Relaxed structures: amorphous La59Hf31Zr5Te5 oxide

A learned potential made each cell by melting and quenching, and DFT then relaxed it at 0 K.

A cell of the glass, with its volume free (Hf11La22O63Te2Zr2), relaxed in r2SCAN+rVV10:
100
Lattice="11.5518 0 0 0 11.5518 0 0 0 11.5518" pbc="T T T"
Hf 2.57 4.077 0.002
O 0.805 7.645 0.032
Hf 11.295 9.305 0.3
La 8.171 7.796 0.445
Hf 4.2 1.172 0.484
O 3.783 8.544 0.572
O 4.348 3.244 0.753
O 7.412 3.59 0.919
O 6.103 6.696 0.883
O 3.181 5.676 1.184
La 0.68 1.244 1.331
O 10.386 6.321 1.288
O 1.061 10.304 1.398
O 5.143 10.835 1.419
Hf 7.142 1.758 1.619
O 9.751 9.214 1.603
O 10.096 2.165 1.817
O 1.597 3.495 1.827
O 2.921 0.865 2.029
La 9.188 4.478 2.03
Zr 4.431 7.035 2.034
La 1.027 6.183 2.264
O 5.478 1.602 2.525
O 8.04 0.14 2.574
La 2.964 10.027 2.684
La 3.569 2.854 3.141
O 2.606 7.725 3.076
O 5.404 8.674 3.056
Zr 6.343 10.503 3.169
O 11.298 0.084 3.356
O 8.073 2.654 3.463
Hf 9.617 1.232 3.593
O 11.039 4.633 3.62
O 5.081 5.786 3.567
O 8.335 5.724 3.929
La 10.1 9.375 3.899
O 11.192 7.245 4.243
O 7.783 9.422 4.21
O 2.235 5.172 4.334
Te 0.674 3.757 4.786
O 5.588 11.098 4.843
O 10.789 2.351 5.009
La 6.665 7.409 4.977
O 2.502 9.973 4.999
O 2.626 1.494 5.058
O 4.629 3.338 5.216
Hf 9.86 5.906 5.204
O 9.478 0.061 5.267
La 7.042 3.575 5.345
Hf 4.067 5.396 5.265
La 0.764 0.016 5.615
La 1.655 7.864 5.574
O 3.931 7.246 5.964
O 11.441 9.393 5.972
O 0.114 4.974 6.142
O 5.962 5.522 6.313
O 8.88 7.175 6.292
La 7.562 10.911 6.281
O 9.021 4.337 6.355
Hf 3.24 2.529 6.625
O 7.523 1.742 6.829
O 6.127 8.762 6.847
La 4.192 10.336 6.868
O 3.235 4.581 7.035
La 9.868 2.027 7.238
O 1.411 2.478 7.497
O 11.2 0.175 7.732
O 4.055 1.233 7.819
O 2.202 10.195 7.98
O 8.544 9.671 8.073
La 4.643 6.337 8.228
O 2.204 7.068 8.185
La 10.724 9.347 8.226
O 6.143 10.968 8.313
La 1.193 4.91 8.394
La 8.476 5.592 8.36
O 10.913 6.488 8.758
Hf 6.795 9.021 8.782
La 6.312 1.647 8.945
O 10.356 3.689 8.96
O 6.637 4.051 9.046
La 1.618 0.63 9.197
O 6.811 7.026 9.177
O 4.653 8.787 9.346
O 8.724 1.617 9.538
La 2.333 8.591 9.832
O 3.588 4.899 9.979
O 0.439 10.18 10.171
Te 9.847 2.743 10.526
O 11.297 1.574 10.622
O 9.956 8.289 10.565
O 3.76 11.243 10.645
O 8.882 5.661 10.805
Hf 10.816 6.347 10.772
O 6.938 9.441 10.841
O 0.748 4.88 10.852
O 2.487 2.033 11.045
La 5.944 4.738 11.13
Hf 5.001 9.784 11.222
O 6.179 1.326 11.381

A cell of the glass, with its volume free (Hf12La22O65Te2Zr2), relaxed in r2SCAN+rVV10:
103
Lattice="11.5452 0 0 0 11.5452 0 0 0 11.5452" pbc="T T T"
Te 6.118 7.891 0.117
O 5.505 11.469 0.063
O 5.984 2.68 0.3
La 7.367 4.689 0.303
O 3.208 2.48 0.525
La 1.221 1.206 0.819
O 9.224 6.192 0.883
O 0.916 8.834 1.009
O 0.858 6.119 1.133
O 3.02 10.764 1.205
O 8.95 3.056 1.327
O 4.643 8.318 1.262
Te 4.782 10.892 1.679
Hf 4.715 2.955 1.835
La 10.827 4.521 1.931
O 4.092 4.904 1.852
O 6.681 6.614 1.914
La 9.975 10.492 2.118
O 7.992 0.421 2.332
O 7.978 9.137 2.276
O 11.035 1.076 2.454
O 4.465 1.003 2.576
O 10.435 8.047 2.588
Hf 8.591 7.15 2.686
Zr 0.97 7.588 2.711
O 1.22 3.343 2.834
O 6.647 3.467 2.794
Zr 4.799 6.684 2.842
Hf 8.315 2.232 3.044
O 9.096 5.336 3.398
O 2.881 6.96 3.401
O 1.808 0.636 3.577
O 1.617 9.236 3.711
O 4.289 3.022 3.936
O 0.318 6.009 3.893
Hf 0.303 2.078 4.064
La 6.857 9.999 4.105
O 9.861 2.616 4.287
La 2.285 4.81 4.344
O 5.363 8.149 4.27
O 5.195 5.579 4.531
O 10.336 10.574 4.518
Hf 3.487 1.112 4.595
O 8.031 7.697 4.675
Hf 6.107 3.694 4.77
Hf 0.86 10.638 4.827
O 7.293 1.942 4.867
O 5.17 0.024 5.027
O 0.282 3.686 5.521
La 9.927 5.069 5.507
O 2.479 2.544 5.601
O 7.424 4.906 5.746
La 3.283 8.565 5.679
O 0.293 0.929 5.841
O 2.662 11.037 5.799
Hf 6.431 6.862 5.897
La 9.74 8.92 6.116
O 0.667 9.24 6.289
O 7.584 10.792 6.29
La 9.478 0.972 6.464
O 5.338 2.779 6.499
Hf 6.221 0.915 6.575
O 2.726 6.336 6.587
O 5.304 8.276 6.918
O 10.439 6.967 7.002
Hf 0.964 2.566 7.152
O 7.804 7.657 7.337
La 3.579 4.124 7.434
O 5.514 5.619 7.36
O 7.718 1.798 7.599
O 9.238 4.712 7.841
O 10.301 10.673 7.764
O 2.502 1.723 8.143
La 0.995 7.032 8.093
La 1.529 10.859 8.057
O 5.383 0.163 8.215
O 10.907 1.951 8.159
La 7.106 3.944 8.234
O 1.143 4.292 8.179
O 2.783 8.889 8.21
La 6.71 9.735 8.442
Hf 9.04 6.641 8.64
La 4.417 7.007 8.837
O 4.123 3.887 9.54
La 10.575 3.697 9.653
O 7.602 5.831 9.724
O 10.785 6.118 9.663
O 9.125 8.465 9.726
O 0.288 9.216 9.712
Hf 9.991 10.275 9.681
O 8.115 11.063 9.693
La 4.067 1.452 9.948
O 2.389 6.748 10.063
O 8.312 3.1 10.203
O 5.22 8.823 10.166
O 2.237 11.494 10.284
La 2.5 9.205 10.943
O 5.313 6.293 11.114
La 7.864 1.142 11.339
La 2.499 4.79 11.388
La 10.851 7.569 11.431
O 10.289 11.282 11.413
O 0.498 3.332 11.49

A cell of the glass, with its volume free (Hf11La22O63Te2Zr2), relaxed in r2SCAN+rVV10:
100
Lattice="11.6545 0 0 0 11.6545 0 0 0 11.6545" pbc="T T T"
La 2.182 6.677 0.106
O 3.455 8.781 0.081
O 5.714 10.934 0.238
O 0.173 5.77 0.3
O 11.191 11.46 0.558
O 6.191 1.973 0.825
O 6.028 7.374 0.77
Zr 8.124 7.408 0.779
Hf 10.812 1.867 1.025
O 5.747 4.515 1.013
Hf 7.297 0.126 1.117
Te 4.346 3.26 1.17
O 10.07 3.782 1.229
Zr 7.86 3.506 1.279
O 8.728 10.382 1.281
O 2.237 11.236 1.341
O 8.856 1.546 1.482
O 1.008 8.525 1.451
O 3.048 4.617 1.581
O 9.857 7.809 1.712
O 8.141 5.535 1.894
Hf 2.753 9.326 1.9
La 10.846 5.816 2.401
La 10.878 9.798 2.384
O 3.348 7.354 2.473
Hf 5.35 7.657 2.642
O 11.324 1.647 2.946
O 6.868 0.246 3.079
O 7.254 8.359 3.136
O 7.368 3.108 3.202
O 4.756 9.559 3.174
O 3.444 0.742 3.734
O 2.022 9.795 3.764
La 3.053 5.347 3.995
O 5.335 6.355 4.133
Hf 6.712 10.145 4.074
La 9.098 1.445 4.243
La 5.44 1.826 4.207
O 0.934 6.116 4.197
La 7.483 5.191 4.281
O 9.629 6.145 4.38
La 1.4 1.705 4.645
O 11.023 9.37 4.673
Hf 3.551 10.683 4.782
O 8.523 10.695 4.845
O 3.45 3.226 5.084
La 1.316 8.197 5.341
La 8.933 8.202 5.297
O 5.443 11.314 5.306
O 8.875 3.662 5.608
O 5.955 3.732 5.675
O 10.929 0.883 5.774
O 6.6 9.035 5.779
O 7.395 1.464 5.901
O 0.509 3.441 5.986
O 2.31 11.638 6.077
La 10.68 5.183 6.23
O 3.533 9.104 6.192
O 3.606 5.707 6.432
O 7.755 6.535 6.559
O 11.145 7.509 6.649
La 5.358 7.355 6.731
Hf 4.258 3.905 6.848
La 10.725 10.557 6.851
Hf 7.445 3.144 7.016
La 7.072 11.125 7.209
O 8.754 9.438 7.551
O 0.999 9.375 7.708
La 11.254 2.229 7.759
O 5.93 4.295 8.115
La 2.813 10.773 8.092
O 3.567 2.628 8.248
O 9.117 3.387 8.29
O 9.597 0.407 8.53
O 6.923 1.698 8.46
O 10.58 6.037 8.634
Hf 0.245 7.653 8.623
O 1.24 0.951 8.741
La 8.522 7.422 8.775
O 5.24 10.719 8.782
O 6.01 7.212 9.053
O 0.829 3.681 9.341
O 1.853 7.082 9.555
Hf 8.624 1.895 9.668
Hf 2.244 2.427 9.736
O 10.617 8.644 9.685
La 5.411 1.044 10.25
La 6.196 5.129 10.238
O 3.15 0.5 10.432
La 10.497 4.646 10.495
O 10.356 2.172 10.639
La 5.473 9.05 10.618
La 9.572 10.43 10.614
O 7.804 0.379 10.721
O 7.78 3.423 10.819
O 8.377 6.124 10.842
O 7.913 8.753 10.807
O 3.984 3.246 10.94
Te 1.456 11.526 11.342
O 1.212 1.758 11.642

A cell of the glass, with its volume free (Hf12La22O63TeZr2), relaxed in r2SCAN+rVV10:
100
Lattice="11.4022 0 0 0 11.4022 0 0 0 11.4022" pbc="T T T"
La 4.216 1.702 0.098
O 7.6 0.172 0.263
La 10.067 9.57 0.333
O 0.142 5.225 0.453
O 8.988 6.205 0.518
O 3.426 7.46 0.531
O 4.688 10.699 0.644
O 10.326 0.558 0.94
Hf 7.981 4.443 0.891
O 2.289 0.82 1.161
Zr 1.28 3.857 1.232
O 3.086 4.809 1.219
Hf 7.5 7.506 1.343
La 2.458 9.817 1.252
O 8.434 2.476 1.365
O 0.739 7.618 1.451
O 5.349 1.824 2.024
Hf 10.578 6.288 2.127
O 9.335 8.13 2.119
Hf 2.51 6.623 2.179
O 6.934 5.659 2.253
O 0.4 2.427 2.353
O 9.494 4.546 2.442
O 6.312 8.692 2.418
La 6.258 11.196 2.524
O 0.81 10.47 2.673
O 1.026 5.318 2.979
Hf 1.826 1.108 3.143
O 3.007 8.267 3.226
La 9.753 1.85 3.387
O 3.63 5.648 3.706
O 8.404 11.324 3.701
O 2.74 2.879 3.754
La 5.166 3.142 3.767
O 3.206 11.14 3.908
O 10.231 6.663 4.111
La 5.293 7.361 4.119
La 9.081 9.134 4.241
O 7.798 2.837 4.335
La 8.316 5.166 4.468
La 1.399 9.451 4.647
O 0.581 0.739 4.69
O 5.599 0.946 4.669
Zr 2.108 4.737 4.808
O 7.518 7.624 4.996
O 6.031 5.02 5.053
O 5.514 9.474 5.402
O 1.587 6.595 5.591
Hf 4.307 11.084 5.643
O 10.786 9.065 5.731
La 7.547 1.268 6.059
O 1.007 3.564 6.116
O 10.015 1.798 6.284
Hf 0.576 1.538 6.528
O 3.466 4.833 6.542
La 10.81 6.654 6.519
O 3.02 1.3 6.614
O 9.213 4.952 6.589
O 2.894 9.812 6.571
O 5.401 7.035 6.751
Hf 6.928 8.563 6.794
Hf 5.416 4.94 6.9
O 8.037 10.33 6.868
O 5.785 2.923 7.191
La 3.122 7.392 7.294
O 5.455 0.123 7.36
O 8.716 7.746 7.473
O 0.636 11.248 7.733
La 10.246 9.702 7.98
Hf 4.328 1.601 8.104
O 1.035 8.415 8.134
La 9.791 3.527 8.198
O 7.953 1.988 8.484
O 0.365 2.34 8.518
La 1.956 4.058 8.462
O 0.013 5.447 8.589
Hf 2.185 10.148 8.575
O 6.344 5.181 8.7
O 6.544 8.787 8.775
O 3.621 8.909 9.142
O 2.827 6.082 9.244
La 7.202 11.061 9.183
O 4.235 3.384 9.263
O 2.986 0.559 9.353
Hf 6.613 3.27 9.401
La 8.185 6.843 9.581
O 5.73 1.356 9.725
O 9.606 11.156 9.846
O 10.217 8.164 9.91
O 8.38 4.176 10.208
La 0.852 7.067 10.23
La 0.762 0.991 10.426
O 1.168 10.023 10.493
La 4.454 5.384 10.849
La 5.179 8.833 10.789
O 1.822 3.022 10.875
O 6.304 6.755 11.197
Te 8.988 1.366 11.284
O 7.834 8.849 11.266
O 6.139 3.708 11.377

A cell of the glass, with its volume free (Hf12La22O63Te2Zr), relaxed in r2SCAN+rVV10:
100
Lattice="11.6067 0 0 0 11.6067 0 0 0 11.6067" pbc="T T T"
O 1.841 2.886 0.009
La 1.224 0.328 0.061
O 0.404 7.781 0.138
O 10.932 10.43 0.196
La 5.928 4.506 0.284
O 10.867 2.212 0.43
La 8.188 9.982 0.571
Te 9.089 3.449 0.737
O 5.966 0.246 0.806
O 8.185 5.169 0.902
La 4.367 9.846 1.172
O 3.745 4.548 1.362
La 3.747 2.004 1.467
Hf 11.57 9.125 1.6
O 8.351 0.502 1.724
O 10.839 5.405 1.728
O 9.577 8.058 1.703
O 1.799 9.958 1.655
O 6.49 9.289 2.112
O 1.288 1.298 2.287
La 0.926 3.858 2.313
O 6.001 2.517 2.352
Te 6.654 0.706 2.617
O 3.961 0.042 2.725
O 5.984 5.332 2.684
O 2.129 6.196 2.732
La 10.296 1.108 2.871
Hf 3.984 5.29 3.231
Zr 10.06 6.651 3.191
O 11.132 10.59 3.207
La 6.774 7.606 3.381
O 11.591 8.056 3.364
O 10.841 3.149 3.703
La 1.995 11.165 3.673
O 4.487 7.161 3.835
O 7.972 1.787 3.899
O 2.659 3.628 3.874
O 8.784 5.345 4.269
La 6.853 3.926 4.421
Hf 1.432 7.145 4.39
O 9.025 8.025 4.531
O 11.401 5.822 4.573
O 2.482 8.837 4.777
O 4.659 4.547 5.042
Hf 10.333 4.208 5.318
La 10.393 9.888 5.347
O 10.126 0.684 5.355
O 6.323 8.552 5.568
O 6.16 0.615 5.657
Hf 8.195 1.124 5.846
O 2.31 5.989 5.814
Hf 2.802 3.933 5.929
O 1.127 11.072 6.025
O 8.655 3.16 6.06
La 4.53 7.133 6.143
O 0.587 3.77 6.196
O 8.129 10.651 6.229
O 0.437 8.129 6.301
Hf 5.977 10.414 6.412
La 8.379 7.068 6.539
O 6.569 5.67 6.737
Hf 1.955 9.446 6.659
O 4.028 9.677 6.875
O 9.875 5.339 7.043
O 2.66 2.332 7.12
La 0.383 1.472 7.26
O 3.771 4.836 7.618
La 0.454 5.852 7.717
O 8.211 1.242 7.927
O 10.442 10.62 7.976
O 8.064 8.776 8.115
O 6.183 10.809 8.346
Hf 8.489 10.841 8.345
La 8.558 3.663 8.489
O 5.331 7.505 8.531
O 10.765 3.004 8.56
Hf 5.538 5.318 8.572
O 1.839 9.149 8.657
O 6.13 3.428 8.845
O 10.863 7.063 9.149
La 3.257 3.151 9.422
La 4.071 9.507 9.439
O 1.055 1.466 9.535
Hf 7.07 7.969 9.643
La 11.293 9.167 9.65
O 7.279 5.94 9.69
O 1.243 4.75 9.765
La 6.359 1.075 10.176
O 8.275 11.283 10.245
Hf 0.127 3.12 10.346
O 4.354 5.263 10.268
O 8.799 8.374 10.622
O 9.939 4.192 10.757
O 6.106 9.19 10.858
O 3.445 11.261 11.017
O 4.758 2.516 11.083
O 7.758 2.812 11.138
La 9.938 6.522 11.338
O 3.509 8.118 11.314
La 2.446 6.281 11.579

A cell of the glass, with its volume free (Hf11La22O63Te2Zr2), relaxed in r2SCAN+rVV10:
100
Lattice="11.5481 0 0 0 11.5481 0 0 0 11.5481" pbc="T T T"
O 7.385 8.256 0.108
O 9.976 8.414 0.261
O 5.745 10.52 0.258
O 3.262 1.009 0.595
O 6.877 1.618 0.622
O 4.057 4.235 0.758
La 10.888 0.158 0.927
Hf 11.067 3.861 0.929
La 5.24 8.287 0.901
O 8.643 10.666 0.99
O 9.715 2.218 1.193
O 0.909 2.304 1.278
O 10.468 5.796 1.296
O 2.873 7.366 1.318
La 0.503 8.2 1.403
Hf 6.877 11.474 1.732
La 6.098 4.727 1.767
Hf 8.643 8.737 1.767
O 1.271 10.601 1.903
Te 3.199 11.16 1.96
O 8.025 6.73 2.137
La 2.995 3.195 2.437
O 8.087 3.817 2.586
O 5.094 0.221 2.684
O 7.008 9.544 2.736
O 5.153 6.704 2.897
O 10.713 3.906 2.971
O 10.244 8.869 3.016
Hf 9.198 5.449 3.098
O 2.709 0.894 3.271
Hf 9.309 2.258 3.28
O 2.14 5.097 3.339
O 10.407 0.548 3.361
O 7.714 0.936 3.362
Hf 3.106 6.919 3.357
O 1.254 7.816 3.585
O 5.043 3.553 3.722
O 3.708 8.941 3.886
O 10.358 6.348 4.438
La 0.807 0.484 4.616
La 5.853 8.724 4.643
La 5.644 1.404 4.655
Hf 11.163 8.181 4.771
O 8.115 4.996 4.944
La 0.337 4.662 4.995
O 10.167 2.715 5.094
La 8.839 10.924 5.224
O 3.654 6.632 5.363
O 0.39 9.958 5.415
La 5.701 5.13 5.605
O 6.565 10.911 5.646
O 9.386 8.696 5.734
O 3.625 0.207 5.904
O 7.727 1.938 5.928
La 2.585 9.099 5.997
O 0.902 7.043 6.137
O 6.547 7.153 6.249
Hf 8.816 3.623 6.397
O 2.039 4.089 6.489
O 4.814 9.246 6.737
O 0.859 1.016 6.763
O 10.289 4.923 6.889
La 8.751 6.876 6.987
Zr 2.559 6.03 7.138
O 5.522 1.664 7.257
Hf 5.024 11.154 7.254
La 2.812 2.021 7.532
O 7.245 4.537 7.497
O 9.007 11.381 7.462
O 4.49 5.411 7.748
Hf 7.607 1.257 7.872
O 3.015 7.838 7.967
O 9.285 2.53 8.115
La 5.369 7.677 8.366
La 11.027 0.571 8.601
O 6.57 11.11 8.737
O 3.714 11.441 8.726
La 11.3 4.349 8.905
O 1.585 5.725 8.888
O 7.757 7.777 8.942
Te 0.266 8.126 9.015
O 1.013 2.451 9.062
O 10.448 6.796 9.199
O 10.724 9.659 9.344
La 5.692 4.199 9.381
O 6.897 2.222 9.563
O 3.634 2.644 9.843
La 8.333 9.876 10.048
O 9.216 0.767 10.33
La 5.086 0.738 10.416
O 4.933 6.75 10.598
O 0.735 0.526 10.704
O 1.125 7.893 10.661
O 9.877 3.968 10.804
Hf 1.851 2.163 10.909
Zr 8.35 2.476 11.036
La 2.764 5.924 10.954
La 8.794 6.404 11.013
O 1.105 4.175 11.197
O 7.233 4.47 11.157
